Relaxed structures from a DFT study of Ni on Re's site at the I2 stacking fault on (0001) in Re (P63/mmc)

They can include metastable forms and reference structures, such as a clean host or a free molecule. Learned potentials proposed many of the starting structures, and made any amorphous part.

A guest at one site (NiRe143), relaxed in r2SCAN:
144
Lattice="8.2762 -4.7783 0 0 9.5565 0 -1.3794 -0.7964 26.7764" pbc="T T T"
Re 6.896 -2.385 -0.002
Re 2.758 0.005 -0.002
Re 5.522 -0.004 -0.002
Re 1.383 2.386 -0.002
Re 6.895 2.393 -0.002
Re 2.758 4.784 -0.002
Re 5.52 4.774 -0.002
Re 1.382 7.165 -0.002
Re 6.894 -3.983 2.213
Re 2.757 -1.594 2.214
Re 4.136 0.796 2.214
Re 6.895 0.795 2.217
Re -0.002 3.185 2.214
Re 2.757 3.184 2.214
Re 4.136 5.574 2.217
Re -0.002 7.962 2.213
Re 5.515 -1.593 2.263
Re 1.377 0.795 2.272
Re 5.516 3.185 2.263
Re 1.378 5.573 2.263
Re 4.13 -2.39 4.466
Re 6.902 -2.39 4.464
Re -0.004 -0.002 4.459
Re 2.767 -0.002 4.46
Re 5.518 0.011 4.465
Re 1.382 2.398 4.46
Re 4.137 2.389 4.465
Re 6.908 2.388 4.465
Re -0.005 4.772 4.466
Re 2.768 4.773 4.465
Re 5.522 4.789 4.465
Re 1.381 7.172 4.464
Re 1.376 0.795 6.635
Re 6.899 -3.984 6.726
Re 2.757 -1.59 6.726
Re 5.517 -1.594 6.661
Re 4.132 0.794 6.725
Re 6.895 0.796 6.716
Re 0.002 3.183 6.726
Re 2.753 3.181 6.725
Re 5.515 3.184 6.662
Re 1.378 5.575 6.661
Re 4.137 5.573 6.716
Re 0 7.967 6.726
Re 4.139 -2.385 8.916
Re 6.881 -2.377 8.915
Re 0.024 0.014 8.938
Re 2.739 0.015 8.937
Re 5.516 0.001 8.917
Re 1.382 2.364 8.937
Re 4.159 2.401 8.914
Re 6.902 2.393 8.917
Re 0.004 4.777 8.916
Re 2.759 4.776 8.917
Re 5.523 4.781 8.917
Re 1.382 7.148 8.915
Re 6.925 -3.988 11.141
Re 2.746 -1.566 11.143
Re 4.109 0.792 11.142
Re 0.017 3.161 11.143
Re 2.74 3.162 11.142
Re 0.009 7.991 11.141
Re 5.522 -1.596 11.179
Ni 1.379 0.796 11.153
Re 6.897 0.795 11.152
Re 5.51 3.181 11.181
Re 1.379 5.58 11.179
Re 4.137 5.575 11.152
Re 1.38 -0.774 13.347
Re 0.019 1.582 13.347
Re 2.741 1.582 13.347
Re 5.521 -3.192 13.375
Re 4.15 -0.802 13.377
Re 6.904 -0.798 13.375
Re 5.515 1.585 13.375
Re 1.381 3.995 13.377
Re 4.13 3.983 13.375
Re 6.886 3.975 13.377
Re -0.004 6.377 13.375
Re 2.761 6.378 13.375
Re 4.134 -2.39 15.608
Re 6.896 -2.391 15.617
Re -0.003 -0.002 15.609
Re 2.757 -0.003 15.619
Re 5.512 -0.001 15.618
Re 1.376 2.389 15.619
Re 4.133 2.386 15.608
Re 6.897 2.389 15.618
Re -0.003 4.775 15.608
Re 2.756 4.774 15.618
Re 5.517 4.778 15.618
Re 1.377 7.168 15.617
Re 5.517 -3.183 17.841
Re 1.38 -0.794 17.837
Re 4.139 -0.797 17.838
Re 6.899 -0.795 17.841
Re 0.003 1.592 17.837
Re 2.761 1.594 17.835
Re 5.518 1.596 17.841
Re 1.38 3.983 17.838
Re 4.141 3.98 17.841
Re 6.901 3.984 17.836
Re 0.002 6.369 17.841
Re 2.761 6.372 17.841
Re 4.136 -2.39 20.089
Re 6.895 -2.39 20.066
Re -0.003 -0.002 20.089
Re 2.757 -0.001 20.063
Re 5.515 -0.002 20.068
Re 1.377 2.388 20.063
Re 4.137 2.389 20.088
Re 6.895 2.388 20.066
Re -0.002 4.776 20.089
Re 2.756 4.777 20.068
Re 5.515 4.778 20.066
Re 1.378 7.166 20.066
Re 5.522 -3.185 22.307
Re 1.385 -0.796 22.307
Re 4.141 -0.791 22.307
Re 6.896 -0.797 22.308
Re 0.003 1.598 22.307
Re 2.759 1.593 22.306
Re 5.524 1.593 22.307
Re 1.385 3.981 22.307
Re 4.142 3.987 22.307
Re 6.897 3.982 22.308
Re 0.003 6.375 22.307
Re 2.758 6.37 22.308
Re 4.136 -2.391 24.517
Re -0.003 -0.002 24.515
Re 4.135 2.387 24.518
Re -0.002 4.777 24.517
Re 6.895 -2.39 24.553
Re 2.756 -0.002 24.553
Re 5.514 -0.001 24.551
Re 1.377 2.388 24.553
Re 6.894 2.387 24.552
Re 2.756 4.776 24.551
Re 5.514 4.777 24.552
Re 1.377 7.166 24.553
Re 2.767 -3.181 26.773
Re -1.371 -0.792 26.773
Re 2.766 1.597 26.772
Re -1.371 3.987 26.773

A guest at one site (NiRe143), relaxed in r2SCAN:
144
Lattice="8.2762 -4.7783 0 0 9.5565 0 -1.3794 -0.7964 26.7764" pbc="T T T"
Re 4.141 -2.388 0.024
Re 0.003 0.002 0.036
Re 4.141 2.391 0.024
Re 0.003 4.781 0.024
Re 6.887 -3.98 2.233
Re 2.754 -1.593 2.241
Re 5.523 -1.592 2.238
Re 1.385 0.8 2.235
Re 4.134 0.788 2.235
Re 6.89 0.8 2.234
Re -0.002 3.181 2.241
Re 2.75 3.186 2.235
Re 5.518 3.186 2.244
Re 1.383 5.579 2.238
Re 4.138 5.566 2.234
Re -0.003 7.955 2.233
Re 4.135 -2.386 4.438
Re 0.001 0.001 4.378
Re 4.144 2.393 4.438
Re 0.001 4.774 4.438
Re 6.9 -2.391 4.488
Re 2.757 0.003 4.488
Re 5.52 0.002 4.471
Re 1.381 2.386 4.488
Re 6.903 2.393 4.488
Re 2.762 4.779 4.471
Re 5.524 4.781 4.488
Re 1.379 7.171 4.488
Re 6.917 -3.995 6.73
Re 2.775 -1.603 6.688
Re 5.521 -1.598 6.696
Re 1.357 0.783 6.73
Re 4.131 0.793 6.698
Re 6.897 0.802 6.699
Re 0 3.205 6.688
Re 2.752 3.181 6.698
Re 5.498 3.174 6.686
Re 1.377 5.581 6.696
Re 4.143 5.572 6.699
Re -0.001 7.988 6.73
Re 4.133 -2.383 8.921
Re 6.889 -2.417 8.895
Ni 0.002 0.001 8.92
Re 2.741 0.026 8.895
Re 5.521 0.002 8.905
Re 1.393 2.36 8.895
Re 4.148 2.395 8.92
Re 6.93 2.397 8.895
Re 0.003 4.771 8.921
Re 2.762 4.781 8.905
Re 5.541 4.803 8.895
Re 1.351 7.174 8.895
Re 6.913 -3.992 11.122
Re 1.364 0.787 11.121
Re 0 7.983 11.122
Re 2.768 -1.596 11.163
Re 5.522 -1.594 11.153
Re 4.135 0.791 11.153
Re 6.895 0.802 11.151
Re 0.002 3.195 11.163
Re 2.752 3.185 11.153
Re 5.506 3.179 11.163
Re 1.381 5.58 11.153
Re 4.142 5.57 11.151
Re 5.52 -3.187 13.365
Re 1.385 -0.798 13.372
Re 4.139 -0.797 13.372
Re 6.898 -0.796 13.361
Re 0.001 1.599 13.372
Re 2.758 1.592 13.356
Re 5.517 1.594 13.372
Re 1.379 3.983 13.372
Re 4.139 3.981 13.372
Re 6.893 3.979 13.359
Re 0 6.374 13.365
Re 2.76 6.372 13.361
Re 4.134 -2.392 15.62
Re 6.895 -2.39 15.62
Re -0.003 -0.002 15.618
Re 2.754 0.002 15.619
Re 5.516 -0.002 15.625
Re 1.379 2.385 15.619
Re 4.134 2.387 15.62
Re 6.896 2.392 15.62
Re -0.004 4.776 15.62
Re 2.756 4.778 15.625
Re 5.519 4.776 15.62
Re 1.377 7.166 15.62
Re 5.519 -3.185 17.832
Re 1.381 -0.795 17.83
Re 4.14 -0.796 17.834
Re 0.002 1.593 17.83
Re 5.518 1.594 17.831
Re 1.381 3.983 17.834
Re 4.139 3.982 17.831
Re 0.002 6.372 17.832
Re 6.898 -0.796 17.853
Re 2.761 1.594 17.855
Re 6.897 3.982 17.853
Re 2.76 6.372 17.853
Re 4.138 -2.389 20.081
Re 6.894 -2.394 20.079
Re 0.001 0.001 20.077
Re 2.755 -0.005 20.078
Re 5.512 0.001 20.077
Re 1.374 2.388 20.078
Re 4.14 2.39 20.082
Re 6.895 2.385 20.078
Re 0 4.778 20.081
Re 2.757 4.773 20.077
Re 5.513 4.779 20.078
Re 1.374 7.168 20.079
Re 5.519 -3.185 22.319
Re 1.381 -0.794 22.32
Re 4.14 -0.795 22.315
Re 6.898 -0.796 22.287
Re 0.003 1.593 22.32
Re 2.76 1.594 22.287
Re 5.52 1.594 22.318
Re 1.382 3.983 22.315
Re 4.14 3.984 22.318
Re 6.898 3.983 22.28
Re 0.001 6.372 22.319
Re 2.76 6.372 22.287
Re 4.131 -2.393 24.543
Re 6.894 -2.386 24.545
Re -0.007 -0.004 24.55
Re 2.756 0.003 24.546
Re 5.518 -0.005 24.546
Re 1.38 2.386 24.546
Re 4.13 2.384 24.542
Re -0.007 4.774 24.543
Re 2.755 4.781 24.546
Re 1.38 7.163 24.545
Re 6.893 2.392 24.55
Re 5.518 4.773 24.55
Re 5.52 -3.183 26.757
Re 1.383 -0.795 26.755
Re 4.141 -0.796 26.766
Re 0.003 1.595 26.755
Re 5.519 1.595 26.757
Re 1.381 3.984 26.766
Re 4.14 3.982 26.757
Re 0.003 6.372 26.757

A guest at one site (NiRe143), relaxed in r2SCAN:
144
Lattice="8.2762 -4.7783 0 0 9.5565 0 -1.3794 -0.7964 26.7764" pbc="T T T"
Re 6.901 -2.388 0.005
Re 5.519 0.008 0.002
Re 8.274 -0.003 0.003
Re 4.139 2.39 0.006
Re 6.906 2.389 0.002
Re 2.767 4.776 0.002
Re 5.522 4.786 0.002
Re 1.382 7.171 0.005
Re 4.134 7.167 0.003
Re 5.517 -1.595 2.218
Re 1.376 0.794 2.18
Re 6.894 0.795 2.246
Re 5.512 3.182 2.217
Re 1.377 5.576 2.218
Re 4.136 5.573 2.246
Re 6.898 -3.985 2.259
Re 2.756 -1.59 2.259
Re 4.132 0.794 2.259
Re 0 3.182 2.259
Re 2.753 3.182 2.259
Re -0.002 7.966 2.259
Re 4.135 -2.384 4.462
Re 6.885 -2.381 4.452
Re 0.022 0.013 4.488
Re 2.742 0.013 4.486
Re 5.514 0.003 4.463
Re 1.382 2.368 4.486
Re 4.155 2.399 4.452
Re 6.904 2.394 4.462
Re 0.003 4.773 4.462
Re 2.76 4.773 4.463
Re 5.525 4.782 4.462
Re 1.381 7.153 4.452
Re 6.921 -4.007 6.686
Re 2.764 -1.559 6.685
Re 5.526 -1.599 6.699
Ni 1.378 0.796 6.695
Re 4.111 0.771 6.685
Re 6.895 0.795 6.684
Re 0.031 3.173 6.685
Re 2.723 3.175 6.685
Re 5.505 3.178 6.7
Re 1.378 5.585 6.699
Re 4.136 5.574 6.684
Re -0.01 7.997 6.686
Re 4.135 -2.385 8.899
Re 6.892 -2.383 8.911
Re 0.016 0.009 8.876
Re 2.747 0.01 8.879
Re 5.516 0.005 8.899
Re 1.382 2.374 8.879
Re 4.149 2.396 8.911
Re 6.905 2.392 8.9
Re 0.002 4.774 8.899
Re 2.762 4.775 8.899
Re 5.524 4.784 8.9
Re 1.382 7.16 8.911
Re 6.902 -3.983 11.134
Re 2.756 -1.586 11.134
Re 5.523 -1.595 11.148
Re 4.132 0.796 11.134
Re 6.897 0.797 11.15
Re 0.005 3.18 11.134
Re 2.755 3.18 11.134
Re 5.512 3.182 11.149
Re 1.38 5.58 11.148
Re 4.139 5.575 11.15
Re 0.002 7.969 11.134
Re 1.38 0.797 11.192
Re 5.518 -3.186 13.37
Re 1.378 -0.799 13.371
Re 4.138 -0.796 13.367
Re 6.899 -0.797 13.368
Re -0.003 1.593 13.371
Re 2.761 1.594 13.372
Re 5.516 1.592 13.37
Re 1.379 3.982 13.367
Re 4.137 3.981 13.37
Re 6.896 3.982 13.366
Re 0 6.372 13.37
Re 2.759 6.373 13.368
Re 4.136 -2.391 15.627
Re 6.893 -2.39 15.621
Re -0.002 -0.001 15.626
Re 2.756 -0.001 15.616
Re 5.515 -0.003 15.62
Re 1.377 2.388 15.616
Re 4.136 2.388 15.629
Re 6.893 2.388 15.619
Re -0.003 4.777 15.627
Re 2.755 4.777 15.62
Re 5.515 4.776 15.619
Re 1.377 7.164 15.621
Re 5.52 -3.186 17.842
Re 1.382 -0.796 17.841
Re 4.14 -0.794 17.841
Re 6.898 -0.796 17.843
Re 0.002 1.595 17.841
Re 2.759 1.593 17.844
Re 5.521 1.592 17.842
Re 1.383 3.983 17.841
Re 4.139 3.985 17.842
Re 6.897 3.982 17.841
Re 0.001 6.374 17.842
Re 2.76 6.372 17.843
Re 4.137 -2.391 20.069
Re 6.895 -2.391 20.088
Re -0.002 -0.001 20.065
Re 2.756 -0.001 20.088
Re 5.515 -0.002 20.085
Re 1.377 2.388 20.088
Re 4.136 2.388 20.069
Re 6.894 2.388 20.088
Re -0.002 4.778 20.069
Re 2.756 4.777 20.085
Re 5.515 4.777 20.088
Re 1.377 7.167 20.088
Re 5.518 -3.183 22.31
Re 1.38 -0.793 22.311
Re 4.141 -0.798 22.312
Re 6.903 -0.793 22.31
Re 0.003 1.591 22.311
Re 2.764 1.596 22.307
Re 5.517 1.596 22.311
Re 1.38 3.985 22.312
Re 4.14 3.98 22.311
Re 6.902 3.985 22.312
Re 0.003 6.37 22.31
Re 2.765 6.374 22.31
Re 6.894 -2.391 24.537
Re 2.756 -0.001 24.537
Re 5.515 -0.002 24.541
Re 1.377 2.388 24.537
Re 6.893 2.387 24.537
Re 2.756 4.777 24.541
Re 5.514 4.776 24.537
Re 1.377 7.166 24.537
Re 4.136 -2.391 24.567
Re -0.003 -0.002 24.579
Re 4.134 2.387 24.567
Re -0.003 4.777 24.567
Re 1.387 -0.797 26.773
Re 0.003 1.599 26.773
Re 6.896 3.981 26.774

A guest at one site (NiRe143), relaxed in r2SCAN:
144
Lattice="8.2762 -4.7783 0 0 9.5565 0 -1.3794 -0.7964 26.7764" pbc="T T T"
Re 4.134 -2.384 0
Re 0.021 0.012 0.029
Re 2.744 0.012 0.028
Re 5.514 0.005 0
Re 1.383 2.37 0.028
Re 6.906 2.393 0.001
Re 0.002 4.772 0
Re 2.761 4.773 0
Re 5.526 4.784 0.001
Re 6.92 -4.008 2.228
Re 2.762 -1.558 2.228
Re 5.524 -1.6 2.226
Ni 1.377 0.795 2.225
Re 4.11 0.771 2.228
Re 6.895 0.794 2.227
Re 0.032 3.171 2.228
Re 2.723 3.174 2.228
Re 5.505 3.178 2.226
Re 1.377 5.584 2.226
Re 4.135 5.574 2.227
Re -0.011 7.997 2.228
Re 4.135 -2.383 4.447
Re 0.022 0.013 4.418
Re 2.742 0.013 4.419
Re 5.514 0.005 4.447
Re 1.382 2.368 4.419
Re 6.906 2.394 4.447
Re 0.003 4.772 4.447
Re 2.761 4.773 4.447
Re 5.526 4.783 4.447
Re 6.888 -2.381 4.459
Re 4.153 2.398 4.458
Re 1.381 7.155 4.459
Re 6.899 -3.985 6.663
Re 2.757 -1.59 6.663
Re 5.52 -1.595 6.689
Re 1.378 0.796 6.742
Re 4.133 0.794 6.664
Re 6.896 0.795 6.676
Re 0.001 3.183 6.663
Re 2.754 3.182 6.664
Re 5.512 3.183 6.689
Re 1.378 5.578 6.689
Re 4.137 5.574 6.676
Re -0.002 7.967 6.663
Re 4.137 -2.389 8.9
Re 6.9 -2.387 8.896
Re 0 0 8.904
Re 2.765 0 8.904
Re 5.519 0.007 8.899
Re 1.382 2.395 8.904
Re 4.141 2.391 8.896
Re 6.904 2.39 8.899
Re 0 4.777 8.9
Re 2.765 4.777 8.899
Re 5.522 4.784 8.899
Re 1.383 7.169 8.896
Re 5.516 -1.592 11.143
Re 1.38 0.797 11.13
Re 5.519 3.186 11.143
Re 1.38 5.573 11.143
Re 6.895 -3.982 11.16
Re 2.759 -1.593 11.161
Re 4.14 0.798 11.16
Re 6.897 0.796 11.152
Re 0 3.186 11.161
Re 2.761 3.187 11.16
Re 4.138 5.575 11.152
Re -0.001 7.962 11.16
Re 5.516 -3.184 13.374
Re 1.378 -0.795 13.372
Re 4.139 -0.796 13.375
Re 6.896 -0.798 13.374
Re 0.001 1.591 13.372
Re 2.758 1.593 13.374
Re 5.52 1.595 13.374
Re 1.381 3.983 13.375
Re 4.141 3.983 13.374
Re 6.895 3.981 13.375
Re 0.001 6.369 13.374
Re 2.757 6.371 13.374
Re 4.135 -2.392 15.624
Re 6.895 -2.391 15.631
Re -0.003 -0.002 15.62
Re 2.756 -0.002 15.632
Re 5.514 -0.001 15.629
Re 1.376 2.388 15.632
Re 4.135 2.387 15.623
Re 6.894 2.388 15.631
Re -0.004 4.777 15.624
Re 2.756 4.776 15.629
Re 5.515 4.777 15.631
Re 1.377 7.167 15.631
Re 5.518 -3.184 17.846
Re 1.38 -0.794 17.849
Re 4.141 -0.797 17.848
Re 6.899 -0.795 17.847
Re 0.002 1.592 17.849
Re 2.76 1.594 17.844
Re 5.517 1.594 17.848
Re 1.38 3.985 17.848
Re 4.139 3.981 17.848
Re 6.899 3.983 17.848
Re 0.002 6.371 17.846
Re 2.762 6.372 17.847
Re 4.136 -2.391 20.096
Re 6.895 -2.391 20.08
Re -0.003 -0.002 20.11
Re 2.757 -0.001 20.08
Re 5.515 -0.002 20.085
Re 1.378 2.389 20.08
Re 4.135 2.387 20.097
Re 6.894 2.387 20.08
Re -0.003 4.777 20.096
Re 2.756 4.777 20.085
Re 5.514 4.776 20.08
Re 1.377 7.166 20.08
Re 5.52 -3.184 22.32
Re 1.384 -0.796 22.31
Re 4.139 -0.79 22.316
Re 6.896 -0.799 22.317
Re 0.003 1.597 22.31
Re 2.761 1.594 22.321
Re 5.525 1.593 22.316
Re 1.385 3.98 22.316
Re 4.142 3.988 22.316
Re 6.896 3.981 22.312
Re 0.002 6.372 22.32
Re 2.756 6.372 22.317
Re 4.137 -2.392 24.543
Re -0.003 -0.002 24.503
Re 4.132 2.386 24.543
Re -0.003 4.779 24.543
Re 6.896 -2.394 24.568
Re 2.751 -0.003 24.569
Re 5.514 -0.002 24.556
Re 1.373 2.384 24.569
Re 6.895 2.391 24.569
Re 2.755 4.776 24.556
Re 5.518 4.775 24.569
Re 1.375 7.169 24.568
Re 5.508 -3.177 26.765
Re 2.775 1.602 26.765
Re 0.003 6.358 26.765

A guest at one site (NiRe143), relaxed in r2SCAN:
144
Lattice="8.2762 -4.7783 0 0 9.5565 0 -1.3794 -0.7964 26.7764" pbc="T T T"
Ni 0.003 0.002 -0.002
Re 4.151 2.397 -0.002
Re 6.912 -3.994 2.192
Re 2.769 -1.601 2.232
Re 5.523 -1.597 2.22
Re 1.359 0.785 2.191
Re 4.13 0.79 2.219
Re 6.895 0.803 2.221
Re -0.002 3.198 2.232
Re 2.75 3.182 2.219
Re 5.503 3.177 2.232
Re 1.378 5.581 2.22
Re 4.143 5.57 2.221
Re -0.002 7.983 2.192
Re 6.901 -2.391 4.43
Re 2.756 0.003 4.43
Re 5.52 0.002 4.442
Re 1.381 2.386 4.43
Re 6.903 2.394 4.43
Re 2.762 4.78 4.442
Re 5.525 4.781 4.43
Re 1.38 7.172 4.43
Re 4.139 -2.387 4.45
Re 0.002 0.001 4.492
Re 4.143 2.392 4.451
Re 0.003 4.777 4.45
Re 6.894 -3.981 6.688
Re 2.758 -1.594 6.677
Re 5.52 -1.593 6.682
Re 1.381 0.797 6.687
Re 4.136 0.792 6.682
Re 6.893 0.799 6.682
Re -0.001 3.186 6.677
Re 2.753 3.186 6.682
Re 5.516 3.184 6.677
Re 1.38 5.577 6.682
Re 4.138 5.57 6.682
Re -0.001 7.961 6.688
Re 4.141 -2.387 8.896
Re 6.9 -2.387 8.906
Re 0.002 0.001 8.886
Re 2.762 0.002 8.906
Re 5.52 0.001 8.902
Re 1.383 2.391 8.906
Re 4.141 2.391 8.895
Re 6.899 2.39 8.907
Re 0.003 4.779 8.896
Re 2.761 4.78 8.902
Re 5.52 4.779 8.907
Re 1.383 7.169 8.906
Re 6.897 -3.981 11.154
Re 2.759 -1.592 11.156
Re 5.516 -1.594 11.155
Re 1.38 0.797 11.155
Re 4.139 0.797 11.155
Re 6.896 0.796 11.155
Re 0.001 3.185 11.156
Re 2.76 3.186 11.155
Re 5.516 3.184 11.157
Re 1.378 5.574 11.155
Re 4.138 5.574 11.155
Re 0.001 7.963 11.154
Re 5.518 -3.187 13.382
Re 1.38 -0.796 13.382
Re 4.138 -0.796 13.379
Re 6.897 -0.798 13.37
Re 0 1.593 13.382
Re 2.759 1.593 13.37
Re 5.517 1.593 13.382
Re 1.379 3.982 13.379
Re 4.138 3.982 13.382
Re 6.895 3.981 13.364
Re -0.001 6.372 13.382
Re 2.758 6.371 13.37
Re 4.133 -2.392 15.63
Re 6.893 -2.389 15.628
Re -0.004 -0.002 15.633
Re 2.756 0.001 15.63
Re 5.516 -0.003 15.63
Re 1.378 2.386 15.63
Re 4.132 2.386 15.629
Re 6.894 2.39 15.632
Re -0.005 4.775 15.63
Re 2.755 4.778 15.63
Re 5.517 4.775 15.632
Re 1.378 7.164 15.628
Re 5.519 -3.185 17.84
Re 1.381 -0.796 17.839
Re 4.139 -0.796 17.848
Re 0.002 1.594 17.839
Re 5.518 1.593 17.84
Re 1.38 3.983 17.848
Re 4.139 3.982 17.84
Re 0.002 6.372 17.84
Re 6.898 -0.796 17.864
Re 2.76 1.593 17.865
Re 6.898 3.982 17.879
Re 2.76 6.372 17.864
Re 4.14 -2.389 20.089
Re 6.894 -2.392 20.093
Re 0.002 0.001 20.086
Re 2.754 -0.007 20.089
Re 5.51 0.003 20.089
Re 1.371 2.389 20.089
Re 4.137 2.389 20.094
Re 6.894 2.383 20.085
Re 0.001 4.78 20.089
Re 2.757 4.771 20.089
Re 5.511 4.779 20.085
Re 1.375 7.166 20.093
Re 5.521 -3.188 22.337
Re 1.378 -0.793 22.338
Re 4.14 -0.795 22.324
Re 6.899 -0.799 22.304
Re 0.002 1.59 22.338
Re 2.765 1.596 22.303
Re 5.523 1.597 22.337
Re 1.381 3.983 22.324
Re 4.144 3.985 22.337
Re 6.899 3.983 22.253
Re 0 6.375 22.337
Re 2.757 6.374 22.304
Re 4.141 -2.395 24.549
Re 6.894 -2.376 24.538
Re 5.515 0.005 24.549
Re 4.121 2.379 24.538
Re -0.004 4.784 24.549
Re 2.762 4.774 24.549
Re 1.39 7.159 24.538
Re -0.023 -0.013 24.58
Re 2.75 -0.005 24.551
Re 1.37 2.384 24.551
Re 6.894 2.41 24.579
Re 5.534 4.765 24.579
Re 2.753 -3.178 26.774
Re 5.515 -3.219 26.767
Re 1.357 -0.769 26.767
Re 4.143 -0.795 26.769
Re 0.012 1.56 26.767
Re 5.555 1.604 26.768
Re -1.375 3.973 26.774
Re 1.382 3.985 26.769
Re 4.167 4.008 26.768
Re -0.03 6.386 26.767
